Relaxed structures from a DFT study of B on C's site at the C core of the basal 90° Shockley partial in SiC (P63mc)

They can include metastable forms and reference structures, such as a clean host or a free molecule. Learned potentials proposed many of the starting structures, and made any amorphous part.

The defect in the dipole's cell (BC447Si448, net moment 1 μB), relaxed in r2SCAN:
896
Lattice="19.5304 -20.1947 -1.4829 17.7455 20.1947 1.5496 0 0 12.3107" pbc="T T T"
C 7.004 -2.99 -0.074
Si 5.329 -2.257 -0.094
C 19.105 -17.97 -0.034
Si 20.902 -17.345 -0.032
C 20.985 -15.451 -0.009
C 15.69 -15.425 -0.015
Si 17.464 -14.802 -0.008
Si 22.777 -14.826 -0.001
C 17.5 -12.908 0.013
C 22.815 -12.92 0.024
Si 15.737 -12.277 0.013
Si 21.042 -12.286 0.022
Si 26.388 -12.31 0.048
C 10.429 -10.419 0.022
C 15.736 -10.398 0.032
C 21.052 -10.39 0.04
Si 13.963 -9.781 0.031
Si 19.272 -9.76 0.04
C 8.648 -7.955 0.005
C 13.941 -7.902 0.049
Si 10.421 -7.362 0.036
C 31.813 -5.315 0.027
Si 6.933 -4.858 -0.03
Si 28.179 -4.574 0.036
C 33.736 -2.81 -0.007
C 28.169 -2.6 0.001
Si 31.968 -2.149 -0.023
C 26.399 -10.393 0.053
Si 24.619 -9.745 0.05
C 19.25 -7.863 0.059
C 24.615 -7.829 0.065
C 29.973 -7.822 0.052
Si 15.695 -7.259 0.058
Si 21.021 -7.23 0.065
Si 26.399 -7.175 0.067
C 10.414 -5.514 0.06
C 15.642 -5.375 0.081
C 20.967 -5.338 0.087
C 26.383 -5.254 0.081
Si 12.136 -4.82 0.08
Si 17.389 -4.727 0.088
Si 22.736 -4.692 0.095
C 12.079 -2.932 0.125
C 17.272 -2.834 0.111
C 22.619 -2.799 0.124
Si 10.316 -2.4 0.145
Si 15.474 -2.219 0.118
Si 20.791 -2.187 0.118
Si 26.224 -2.075 0.132
C 15.244 -0.333 0.145
C 20.574 -0.303 0.137
Si 18.768 0.323 0.127
Si 13.412 0.281 0.19
Si 24.046 0.369 0.195
C 25.841 -0.22 0.3
C 9.886 -0.565 0.471
C 8.311 -0.557 1.103
C 29.622 -0.195 1.302
Si 7.888 -2.395 1.444
C 2.924 -0.318 1.419
Si 4.746 0.294 1.379
Si 31.412 0.386 1.424
C 4.935 2.186 1.437
Si 6.774 2.774 1.447
Si 18.246 -17.333 1.507
C 23.657 -15.469 1.535
C 18.329 -15.441 1.528
Si 14.834 -14.778 1.527
Si 20.111 -14.812 1.533
C 14.858 -12.895 1.549
Si 13.092 -12.274 1.55
Si 7.768 -7.353 1.538
C 7.78 -5.498 1.522
C 4.433 -2.878 1.454
C 30.999 -2.758 1.529
Si 2.711 -2.214 1.455
Si 34.67 -2.185 1.525
Si 29.209 -2.05 1.5
C 34.881 -0.291 1.489
Si 36.684 0.333 1.502
C 31.587 2.274 1.497
Si 33.361 2.881 1.511
Si 28.167 3.019 1.524
C 6.819 4.682 1.5
C 28.179 4.867 1.54
Si 29.949 5.449 1.538
Si 10.43 10.442 1.544
C 15.8 12.311 1.53
C 21.099 12.282 1.534
Si 17.585 12.932 1.528
Si 22.871 12.884 1.535
Si 12.242 12.977 1.529
C 17.645 14.825 1.506
C 22.906 14.76 1.513
Si 14.1 15.487 1.503
Si 19.436 15.452 1.502
C 19.555 17.349 1.471
Si 17.811 17.996 1.471
C 20.152 -12.913 1.556
C 25.488 -12.942 1.58
Si 18.384 -12.283 1.556
Si 23.712 -12.293 1.569
C 13.088 -10.408 1.566
C 18.389 -10.394 1.575
C 23.725 -10.388 1.584
Si 11.313 -9.81 1.564
Si 16.613 -9.765 1.575
Si 21.942 -9.754 1.583
Si 27.291 -9.744 1.595
C 11.303 -7.949 1.575
C 16.588 -7.875 1.593
C 21.927 -7.85 1.601
C 27.296 -7.816 1.602
Si 13.053 -7.299 1.589
Si 18.351 -7.243 1.6
Si 23.706 -7.208 1.607
Si 29.08 -7.168 1.59
C 13.018 -5.425 1.615
C 18.293 -5.355 1.622
C 23.664 -5.309 1.627
C 29.092 -5.234 1.577
Si 9.543 -4.918 1.597
Si 14.751 -4.752 1.625
Si 20.052 -4.713 1.629
Si 30.924 -4.658 1.563
Si 25.444 -4.644 1.631
C 15.937 2.203 1.647
C 21.249 2.229 1.645
C 26.431 2.388 1.638
Si 12.303 2.774 1.647
Si 17.701 2.837 1.638
Si 22.987 2.876 1.644
C 12.237 4.677 1.604
C 17.615 4.727 1.61
C 22.921 4.76 1.61
Si 8.625 5.296 1.566
Si 14.021 5.335 1.603
Si 19.38 5.365 1.607
Si 24.664 5.429 1.595
C 8.636 7.226 1.558
C 13.992 7.243 1.578
C 19.34 7.258 1.583
C 24.643 7.299 1.577
C 29.955 7.318 1.558
Si 12.205 7.869 1.57
Si 17.559 7.881 1.578
Si 22.869 7.893 1.579
Si 28.18 7.918 1.561
C 12.207 9.782 1.551
C 17.551 9.772 1.557
C 22.856 9.764 1.562
Si 15.777 10.409 1.551
Si 21.089 10.396 1.556
Si 26.397 10.377 1.565
C 9.558 -3.086 1.659
C 14.649 -2.859 1.657
C 19.931 -2.82 1.653
C 25.35 -2.745 1.668
Si 12.864 -2.26 1.674
Si 18.122 -2.201 1.652
Si 23.485 -2.157 1.668
C 17.916 -0.316 1.665
C 23.218 -0.279 1.72
Si 16.101 0.309 1.677
Si 21.418 0.338 1.68
C 10.509 2.092 1.654
C 12.573 -0.375 1.76
Si 10.703 0.192 1.904
Si 26.623 0.543 1.882
Si 7.488 0.209 2.755
Si 28.833 0.547 2.806
C 5.618 -0.36 2.883
C 19.104 -17.97 3.045
Si 20.902 -17.345 3.046
Si 6.935 -4.855 3.045
C 7.01 -2.981 2.996
Si 5.332 -2.255 2.978
C 32.238 -0.263 2.977
Si 2.07 0.322 2.965
Si 34.037 0.349 3.022
C 7.685 2.107 2.974
C 2.241 2.214 2.986
C 34.207 2.239 3.048
C 29.009 2.393 3.041
Si 4.055 2.828 2.983
Si 30.768 2.942 3.044
Si 5.93 5.336 3.039
C 14.976 14.842 3.046
C 20.288 14.807 3.046
Si 22.069 15.42 3.043
Si 16.779 15.466 3.041
C 16.896 17.364 3.016
C 20.985 -15.451 3.069
C 15.69 -15.425 3.063
Si 17.464 -14.802 3.069
Si 22.777 -14.826 3.077
C 17.5 -12.908 3.091
C 22.815 -12.92 3.102
Si 15.737 -12.277 3.091
Si 21.042 -12.286 3.1
Si 26.389 -12.311 3.126
C 10.429 -10.42 3.099
C 15.737 -10.398 3.109
C 21.052 -10.39 3.118
C 26.399 -10.393 3.131
Si 13.963 -9.781 3.108
Si 19.272 -9.76 3.118
Si 24.619 -9.746 3.128
C 8.648 -7.955 3.082
C 13.942 -7.902 3.125
C 19.25 -7.863 3.136
C 24.615 -7.829 3.143
C 29.973 -7.822 3.13
Si 10.421 -7.36 3.112
Si 15.696 -7.259 3.135
Si 21.021 -7.23 3.143
Si 26.399 -7.175 3.144
C 10.412 -5.511 3.134
C 31.813 -5.315 3.105
Si 28.179 -4.574 3.114
C 33.736 -2.81 3.07
C 28.169 -2.6 3.079
Si 31.968 -2.149 3.055
Si 9.544 2.697 3.144
C 9.527 4.632 3.121
C 14.936 4.712 3.148
C 25.546 4.83 3.135
C 30.813 4.815 3.071
Si 11.321 5.301 3.134
Si 16.71 5.355 3.144
Si 22.031 5.381 3.145
Si 27.301 5.464 3.09
C 11.311 7.224 3.111
C 16.672 7.253 3.12
C 21.996 7.266 3.121
C 27.295 7.324 3.098
Si 9.531 7.871 3.096
Si 14.885 7.875 3.114
Si 20.22 7.883 3.118
Si 25.52 7.91 3.111
C 9.537 9.793 3.084
C 14.883 9.775 3.093
C 20.207 9.767 3.098
C 25.511 9.77 3.105
Si 13.106 10.42 3.087
Si 18.439 10.404 3.092
Si 23.738 10.384 3.098
C 13.127 12.331 3.07
C 18.457 12.3 3.07
C 23.739 12.257 3.079
Si 14.92 12.946 3.066
Si 20.234 12.918 3.069
C 15.644 -5.375 3.159
C 20.967 -5.338 3.164
C 26.383 -5.254 3.158
Si 12.139 -4.82 3.157
Si 17.391 -4.728 3.165
Si 22.736 -4.692 3.172
C 12.084 -2.934 3.204
C 17.276 -2.835 3.189
C 22.619 -2.799 3.202
Si 10.32 -2.408 3.228
Si 15.48 -2.219 3.197
Si 20.791 -2.187 3.195
Si 26.224 -2.075 3.21
C 15.254 -0.333 3.226
C 20.575 -0.304 3.214
Si 18.768 0.323 3.203
C 13.246 2.173 3.197
C 18.605 2.215 3.181
C 23.866 2.259 3.19
Si 15.02 2.82 3.181
Si 20.357 2.851 3.178
Si 25.57 2.969 3.174
C 20.276 4.737 3.15
Si 13.428 0.28 3.271
Si 24.046 0.369 3.272
C 25.841 -0.22 3.378
C 9.897 -0.574 3.537
C 8.312 -0.56 4.182
C 29.622 -0.195 4.38
C 4.436 -2.876 4.529
Si 7.891 -2.395 4.521
Si 2.713 -2.214 4.531
C 2.933 -0.318 4.494
Si 4.761 0.293 4.45
Si 31.412 0.386 4.502
C 4.94 2.185 4.513
Si 6.779 2.769 4.523
Si 17.81 17.996 4.55
C 18.005 19.892 4.524
Si 18.246 -17.333 4.585
C 23.658 -15.47 4.612
C 18.329 -15.441 4.605
Si 14.834 -14.778 4.605
Si 20.111 -14.812 4.611
C 14.858 -12.896 4.626
C 20.152 -12.913 4.634
Si 13.092 -12.275 4.627
Si 18.384 -12.283 4.633
Si 23.713 -12.294 4.647
C 13.089 -10.409 4.643
Si 11.314 -9.812 4.64
C 11.304 -7.952 4.649
Si 7.767 -7.354 4.615
C 7.78 -5.498 4.598
Si 30.924 -4.658 4.641
C 30.999 -2.758 4.607
Si 34.67 -2.185 4.603
Si 29.209 -2.05 4.577
C 34.88 -0.291 4.567
Si 36.684 0.334 4.58
C 31.587 2.274 4.575
Si 33.361 2.881 4.589
Si 28.167 3.019 4.602
C 6.821 4.678 4.576
C 28.179 4.867 4.617
Si 8.627 5.293 4.641
Si 29.949 5.449 4.615
C 8.636 7.225 4.634
C 29.955 7.318 4.635
Si 12.205 7.869 4.647
Si 28.18 7.918 4.639
C 12.207 9.782 4.629
C 17.551 9.772 4.635
C 22.856 9.765 4.64
Si 10.43 10.442 4.622
Si 15.777 10.409 4.629
Si 21.089 10.396 4.634
Si 26.398 10.377 4.642
C 15.8 12.311 4.608
C 21.1 12.282 4.612
Si 17.585 12.932 4.605
Si 22.872 12.885 4.613
Si 12.242 12.977 4.606
C 17.644 14.825 4.584
C 22.908 14.762 4.59
Si 14.1 15.487 4.581
Si 19.435 15.452 4.58
C 19.553 17.349 4.55
C 25.489 -12.943 4.657
C 18.389 -10.394 4.652
C 23.725 -10.388 4.662
Si 16.614 -9.765 4.652
Si 21.942 -9.754 4.661
Si 27.291 -9.744 4.673
C 16.588 -7.876 4.671
C 21.927 -7.85 4.679
C 27.296 -7.816 4.68
Si 13.054 -7.301 4.666
Si 18.351 -7.243 4.678
Si 23.706 -7.208 4.685
Si 29.08 -7.168 4.668
C 13.02 -5.427 4.691
C 18.294 -5.355 4.7
C 23.664 -5.309 4.705
C 29.092 -5.233 4.655
Si 9.543 -4.923 4.674
Si 14.752 -4.753 4.702
Si 20.053 -4.714 4.707
Si 25.444 -4.644 4.708
C 9.558 -3.091 4.735
C 14.652 -2.86 4.734
C 19.933 -2.821 4.731
C 25.35 -2.745 4.746
Si 18.125 -2.201 4.73
Si 23.485 -2.157 4.746
C 17.922 -0.316 4.743
C 10.513 2.087 4.727
C 15.94 2.203 4.724
C 21.248 2.229 4.723
C 26.431 2.388 4.715
Si 12.306 2.772 4.724
Si 17.702 2.838 4.715
Si 22.987 2.876 4.722
C 12.238 4.676 4.681
C 17.616 4.727 4.688
C 22.921 4.76 4.687
Si 14.022 5.335 4.68
Si 19.38 5.365 4.684
Si 24.664 5.429 4.673
C 13.993 7.243 4.656
C 19.34 7.258 4.66
C 24.643 7.299 4.654
Si 17.559 7.881 4.656
Si 22.869 7.893 4.656
Si 12.869 -2.262 4.753
C 12.582 -0.376 4.838
C 23.217 -0.279 4.797
Si 16.11 0.31 4.754
Si 21.417 0.338 4.758
Si 10.71 0.185 4.972
Si 26.623 0.543 4.96
Si 7.499 0.207 5.836
Si 28.833 0.547 5.883
C 5.626 -0.36 5.96
Si 2.076 0.321 6.041
C 19.105 -17.97 6.122
Si 20.903 -17.345 6.123
C 20.985 -15.451 6.147
C 15.69 -15.425 6.14
Si 17.463 -14.802 6.147
Si 6.934 -4.857 6.122
C 7.009 -2.982 6.071
C 33.736 -2.81 6.148
Si 5.334 -2.255 6.055
Si 31.968 -2.149 6.132
C 32.238 -0.263 6.055
Si 34.036 0.349 6.1
C 7.691 2.106 6.052
C 2.243 2.213 6.063
C 34.206 2.239 6.126
C 29.009 2.393 6.119
Si 4.058 2.827 6.059
Si 30.768 2.942 6.122
C 30.813 4.815 6.149
Si 5.932 5.334 6.116
C 13.127 12.331 6.148
C 18.458 12.3 6.148
Si 14.92 12.946 6.144
Si 20.234 12.918 6.146
C 14.976 14.842 6.123
C 20.289 14.807 6.123
Si 22.07 15.421 6.12
Si 16.779 15.466 6.119
C 16.896 17.364 6.094
Si 22.777 -14.826 6.154
C 17.5 -12.908 6.168
C 22.815 -12.92 6.18
Si 15.737 -12.277 6.169
Si 21.042 -12.286 6.177
Si 26.389 -12.311 6.203
C 10.429 -10.42 6.177
C 15.737 -10.398 6.187
C 21.052 -10.39 6.196
C 26.399 -10.393 6.208
Si 13.963 -9.782 6.186
Si 19.272 -9.76 6.195
Si 24.619 -9.746 6.205
C 8.648 -7.958 6.159
C 13.942 -7.904 6.203
C 19.25 -7.863 6.214
C 24.615 -7.829 6.22
C 29.973 -7.822 6.207
Si 10.422 -7.368 6.186
Si 15.696 -7.26 6.213
Si 21.021 -7.23 6.221
Si 26.399 -7.175 6.222
C 10.416 -5.524 6.205
C 15.644 -5.376 6.237
C 20.967 -5.339 6.242
C 26.383 -5.254 6.236
C 31.813 -5.315 6.183
Si 12.139 -4.825 6.234
Si 17.392 -4.728 6.243
Si 22.736 -4.692 6.25
Si 28.179 -4.573 6.192
C 28.169 -2.6 6.156
Si 9.552 2.702 6.216
C 9.529 4.635 6.196
C 14.938 4.714 6.225
C 20.276 4.737 6.228
C 25.545 4.83 6.213
Si 11.323 5.303 6.21
Si 16.711 5.356 6.221
Si 22.031 5.381 6.222
Si 27.301 5.464 6.167
C 11.312 7.226 6.188
C 16.672 7.254 6.198
C 21.996 7.266 6.199
C 27.295 7.324 6.176
Si 9.531 7.87 6.173
Si 14.886 7.876 6.192
Si 20.22 7.883 6.196
Si 25.52 7.91 6.189
C 9.537 9.793 6.162
C 14.883 9.775 6.171
C 20.207 9.767 6.176
C 25.511 9.77 6.182
Si 13.106 10.42 6.165
Si 18.439 10.404 6.17
Si 23.738 10.383 6.176
C 23.739 12.256 6.157
C 12.086 -2.939 6.279
C 17.278 -2.835 6.267
C 22.619 -2.799 6.28
Si 10.322 -2.417 6.302
Si 15.483 -2.219 6.275
Si 20.791 -2.187 6.273
Si 26.224 -2.075 6.287
C 15.263 -0.333 6.3
C 20.575 -0.304 6.293
Si 13.443 0.282 6.343
Si 18.769 0.323 6.282
C 13.251 2.175 6.273
C 18.605 2.215 6.259
C 23.866 2.259 6.267
Si 15.023 2.822 6.258
Si 20.357 2.851 6.256
Si 25.57 2.969 6.252
Si 24.046 0.369 6.35
C 25.84 -0.22 6.456
C 9.906 -0.579 6.615
C 8.325 -0.569 7.264
C 29.621 -0.195 7.458
Si 4.766 0.293 7.526
C 4.44 -2.876 7.606
Si 7.897 -2.403 7.595
Si 2.716 -2.214 7.609
C 2.936 -0.318 7.571
C 34.881 -0.291 7.644
Si 31.412 0.386 7.58
C 4.943 2.184 7.59
Si 6.783 2.769 7.599
C 19.556 17.349 7.627
Si 17.812 17.996 7.627
C 18.009 19.892 7.601
Si 18.246 -17.333 7.662
C 23.659 -15.471 7.689
C 18.329 -15.441 7.683
Si 14.834 -14.778 7.683
Si 20.111 -14.812 7.689
C 14.858 -12.896 7.704
C 20.152 -12.913 7.711
C 25.489 -12.943 7.734
Si 13.092 -12.274 7.705
Si 18.384 -12.283 7.711
Si 23.713 -12.293 7.724
C 13.089 -10.409 7.721
C 18.389 -10.394 7.73
C 23.725 -10.388 7.74
Si 11.313 -9.811 7.719
Si 16.613 -9.765 7.73
Si 21.942 -9.754 7.739
C 11.302 -7.951 7.729
C 16.588 -7.876 7.749
Si 7.764 -7.36 7.692
Si 13.054 -7.303 7.743
Si 29.08 -7.168 7.745
C 7.774 -5.508 7.674
C 29.092 -5.233 7.732
Si 9.539 -4.948 7.741
Si 30.924 -4.658 7.719
C 30.999 -2.758 7.685
Si 34.67 -2.185 7.681
Si 29.208 -2.05 7.655
Si 36.685 0.333 7.657
C 31.587 2.274 7.653
Si 33.361 2.881 7.667
Si 28.166 3.019 7.68
C 6.823 4.678 7.653
C 28.179 4.867 7.695
Si 8.629 5.293 7.717
Si 29.949 5.449 7.693
C 8.637 7.225 7.711
C 13.994 7.246 7.734
C 19.34 7.258 7.738
C 24.643 7.299 7.732
C 29.955 7.318 7.713
Si 12.206 7.87 7.725
Si 17.56 7.881 7.734
Si 22.869 7.892 7.734
Si 28.18 7.918 7.716
C 12.207 9.783 7.706
C 17.551 9.772 7.712
C 22.856 9.764 7.717
Si 10.43 10.442 7.7
Si 15.777 10.41 7.706
Si 21.089 10.396 7.711
Si 26.397 10.375 7.719
C 15.8 12.312 7.686
C 21.099 12.282 7.689
Si 17.585 12.932 7.683
Si 22.871 12.884 7.69
Si 12.242 12.977 7.684
C 17.645 14.825 7.662
C 22.908 14.761 7.667
Si 14.1 15.487 7.659
Si 19.436 15.452 7.657
Si 27.291 -9.744 7.751
C 21.927 -7.85 7.757
C 27.296 -7.816 7.757
Si 18.351 -7.243 7.756
Si 23.706 -7.208 7.762
C 13.02 -5.431 7.768
C 18.294 -5.355 7.779
C 23.664 -5.309 7.782
Si 14.751 -4.754 7.78
Si 20.052 -4.714 7.785
Si 25.444 -4.644 7.786
C 9.548 -3.134 7.782
C 14.653 -2.861 7.81
C 19.933 -2.821 7.809
C 25.35 -2.745 7.823
Si 12.87 -2.264 7.828
Si 18.124 -2.201 7.809
Si 23.485 -2.157 7.824
C 17.92 -0.316 7.823
Si 16.107 0.31 7.834
Si 21.417 0.338 7.836
C 10.527 2.11 7.791
C 15.938 2.204 7.804
C 21.248 2.229 7.8
C 26.431 2.388 7.793
Si 12.313 2.785 7.797
Si 17.701 2.838 7.794
Si 22.987 2.876 7.8
C 12.243 4.685 7.758
C 17.615 4.727 7.766
C 22.921 4.76 7.765
Si 14.025 5.339 7.758
Si 19.38 5.365 7.762
Si 24.664 5.429 7.751
C 12.604 -0.375 7.902
C 23.218 -0.279 7.875
Si 10.76 0.208 8.027
Si 26.623 0.543 8.038
Si 7.513 0.215 8.927
C 5.625 -0.362 9.038
Si 28.833 0.547 8.961
Si 5.338 -2.256 9.133
C 32.238 -0.262 9.132
Si 2.075 0.321 9.117
C 7.696 2.11 9.132
C 2.243 2.213 9.14
Si 4.058 2.826 9.136
C 19.105 -17.97 9.199
Si 20.903 -17.345 9.2
C 20.985 -15.451 9.224
C 15.69 -15.425 9.218
Si 17.464 -14.802 9.225
Si 22.777 -14.826 9.232
C 17.5 -12.908 9.246
Si 15.737 -12.277 9.246
C 8.647 -7.957 9.237
Si 6.939 -4.856 9.2
C 7.02 -2.978 9.152
C 33.736 -2.81 9.226
C 28.169 -2.6 9.234
Si 31.968 -2.149 9.21
Si 34.037 0.349 9.177
C 34.207 2.239 9.203
C 29.009 2.394 9.197
Si 30.768 2.942 9.199
C 30.813 4.815 9.227
Si 5.932 5.335 9.192
Si 27.301 5.464 9.245
C 9.537 9.793 9.239
C 14.883 9.776 9.249
Si 13.106 10.42 9.243
Si 18.439 10.404 9.248
C 13.127 12.332 9.225
C 18.458 12.3 9.226
C 23.736 12.253 9.234
Si 14.921 12.946 9.221
Si 20.235 12.918 9.224
C 14.976 14.842 9.201
C 20.29 14.807 9.201
Si 22.072 15.421 9.198
Si 16.779 15.466 9.197
C 16.896 17.364 9.171
C 22.816 -12.92 9.257
Si 21.042 -12.286 9.255
Si 26.389 -12.311 9.28
C 10.429 -10.42 9.255
C 15.736 -10.398 9.265
C 21.052 -10.39 9.273
C 26.399 -10.393 9.286
Si 13.963 -9.781 9.264
Si 19.272 -9.76 9.273
Si 24.619 -9.746 9.283
C 13.941 -7.903 9.282
C 19.25 -7.863 9.292
C 24.615 -7.829 9.298
C 29.973 -7.822 9.285
Si 10.42 -7.364 9.268
Si 15.695 -7.26 9.291
Si 21.021 -7.23 9.299
Si 26.399 -7.175 9.3
C 10.41 -5.517 9.289
C 15.643 -5.376 9.315
C 20.967 -5.339 9.32
C 26.383 -5.254 9.314
C 31.813 -5.315 9.26
Si 12.139 -4.828 9.309
Si 17.39 -4.727 9.321
Si 22.736 -4.692 9.328
Si 28.179 -4.574 9.269
C 12.08 -2.948 9.349
C 17.274 -2.835 9.346
Si 10.302 -2.451 9.337
C 18.605 2.215 9.337
C 23.866 2.259 9.345
Si 9.556 2.702 9.291
Si 15.02 2.822 9.337
Si 20.357 2.851 9.334
Si 25.57 2.969 9.33
C 9.531 4.636 9.273
C 14.937 4.714 9.303
C 20.276 4.737 9.306
C 25.546 4.83 9.29
Si 11.324 5.306 9.287
Si 16.711 5.355 9.299
Si 22.031 5.381 9.3
C 11.312 7.227 9.266
C 16.672 7.254 9.276
C 21.996 7.266 9.277
C 27.295 7.324 9.254
Si 9.531 7.871 9.251
Si 14.887 7.877 9.27
Si 20.22 7.883 9.274
Si 25.52 7.909 9.267
C 20.208 9.767 9.254
C 25.51 9.769 9.26
Si 23.736 10.382 9.253
C 22.619 -2.799 9.358
Si 15.478 -2.219 9.353
Si 20.791 -2.187 9.351
Si 26.224 -2.075 9.365
C 15.254 -0.332 9.383
C 20.575 -0.304 9.371
Si 13.427 0.285 9.423
Si 18.769 0.323 9.361
Si 24.046 0.369 9.428
C 13.244 2.178 9.353
C 25.84 -0.22 9.533
B 9.732 -0.572 9.659
C 8.232 -0.555 10.43
C 29.622 -0.195 10.535
C 2.932 -0.319 10.647
Si 4.759 0.292 10.606
Si 18.246 -17.333 10.74
C 4.439 -2.876 10.684
Si 7.883 -2.395 10.693
Si 2.715 -2.215 10.686
Si 29.209 -2.05 10.733
C 34.881 -0.291 10.721
Si 36.685 0.333 10.734
Si 31.412 0.386 10.657
C 4.941 2.184 10.667
C 31.587 2.274 10.73
Si 6.781 2.773 10.678
Si 33.361 2.881 10.744
C 6.822 4.681 10.73
C 17.645 14.825 10.739
C 22.911 14.763 10.745
Si 14.1 15.487 10.736
Si 19.436 15.452 10.735
C 19.556 17.349 10.704
Si 17.812 17.996 10.704
C 18.009 19.892 10.677
C 23.658 -15.47 10.767
C 18.329 -15.441 10.76
Si 14.834 -14.778 10.76
Si 20.111 -14.812 10.766
C 14.858 -12.895 10.782
C 20.152 -12.913 10.789
C 25.489 -12.942 10.812
Si 13.092 -12.274 10.783
Si 18.384 -12.283 10.789
Si 23.713 -12.293 10.802
C 13.088 -10.408 10.799
C 18.389 -10.394 10.808
C 23.725 -10.388 10.817
Si 11.313 -9.811 10.797
Si 16.613 -9.765 10.808
Si 21.942 -9.754 10.816
Si 27.291 -9.744 10.828
C 11.302 -7.95 10.808
C 16.588 -7.876 10.827
C 21.927 -7.85 10.834
C 27.296 -7.816 10.835
Si 7.766 -7.355 10.77
Si 13.053 -7.301 10.823
Si 18.351 -7.243 10.834
Si 23.706 -7.208 10.84
Si 29.08 -7.168 10.823
C 7.778 -5.5 10.755
C 13.017 -5.428 10.848
C 29.092 -5.233 10.81
Si 9.543 -4.926 10.834
Si 30.924 -4.658 10.796
C 30.999 -2.758 10.762
Si 34.67 -2.185 10.758
Si 28.167 3.019 10.757
C 12.241 4.685 10.837
C 17.615 4.727 10.844
C 22.921 4.76 10.843
C 28.179 4.867 10.773
Si 8.628 5.294 10.795
Si 14.024 5.339 10.836
Si 19.38 5.365 10.84
Si 24.664 5.429 10.828
Si 29.949 5.449 10.771
C 8.637 7.225 10.789
C 13.994 7.245 10.812
C 19.34 7.258 10.816
C 24.643 7.299 10.81
C 29.955 7.318 10.791
Si 12.205 7.87 10.803
Si 17.559 7.881 10.811
Si 22.869 7.892 10.812
Si 28.18 7.918 10.794
C 12.207 9.782 10.784
C 17.551 9.772 10.79
C 22.856 9.764 10.795
Si 10.43 10.442 10.777
Si 15.777 10.41 10.784
Si 21.089 10.396 10.789
Si 26.397 10.375 10.798
C 15.8 12.312 10.764
C 21.1 12.283 10.767
Si 17.585 12.932 10.761
Si 22.872 12.886 10.768
Si 12.242 12.977 10.762
C 18.293 -5.355 10.856
C 23.664 -5.309 10.86
Si 14.748 -4.752 10.857
Si 20.052 -4.713 10.863
Si 25.444 -4.644 10.864
C 9.553 -3.097 10.897
C 14.641 -2.858 10.887
C 19.932 -2.82 10.887
C 25.35 -2.745 10.901
Si 12.85 -2.264 10.899
Si 18.123 -2.201 10.886
Si 23.485 -2.156 10.901
C 17.918 -0.316 10.901
Si 16.104 0.31 10.911
Si 21.417 0.338 10.914
C 10.512 2.131 10.896
C 15.937 2.204 10.881
C 21.249 2.229 10.878
C 26.431 2.388 10.871
Si 12.308 2.786 10.882
Si 17.701 2.838 10.872
Si 22.987 2.876 10.878
C 12.553 -0.375 10.979
C 23.218 -0.279 10.953
Si 10.679 0.25 11.15
Si 26.623 0.543 11.115
Si 7.445 0.215 12.005
Si 28.833 0.547 12.039
C 5.597 -0.36 12.132
C 32.238 -0.262 12.21
Si 2.073 0.321 12.196
C 7.678 2.113 12.213
C 2.242 2.213 12.217
Si 4.057 2.827 12.214
C 16.896 17.364 12.248
Si 34.037 0.349 12.255
C 34.207 2.239 12.281
C 29.009 2.394 12.275
Si 30.768 2.942 12.277
C 30.813 4.815 12.304
Si 5.931 5.336 12.271
Si 27.301 5.464 12.323
C 11.311 7.226 12.344
C 27.295 7.324 12.332
Si 9.531 7.871 12.329
Si 14.886 7.876 12.348
Si 25.52 7.91 12.345
C 9.537 9.793 12.317
C 14.883 9.775 12.327
C 20.207 9.767 12.331
C 25.511 9.77 12.338
Si 13.106 10.42 12.32
Si 18.439 10.404 12.325
Si 23.738 10.383 12.331
C 13.127 12.331 12.303
C 18.458 12.3 12.303
C 23.739 12.256 12.312
Si 14.921 12.946 12.299
Si 20.235 12.918 12.302
C 14.976 14.842 12.279
C 20.29 14.807 12.279
Si 22.072 15.421 12.276
Si 16.779 15.466 12.274
C 13.243 2.174 12.43
C 18.605 2.215 12.414
C 23.867 2.259 12.423
Si 9.538 2.711 12.385
Si 15.019 2.82 12.415
Si 20.357 2.851 12.412
Si 25.57 2.969 12.407
C 9.525 4.64 12.357
C 14.936 4.712 12.381
C 20.276 4.737 12.383
C 25.546 4.83 12.368
Si 11.321 5.304 12.367
Si 16.71 5.355 12.377
Si 22.031 5.381 12.378
C 16.672 7.253 12.353
C 21.996 7.266 12.354
Si 20.22 7.883 12.351
C 18.007 19.892 13.755
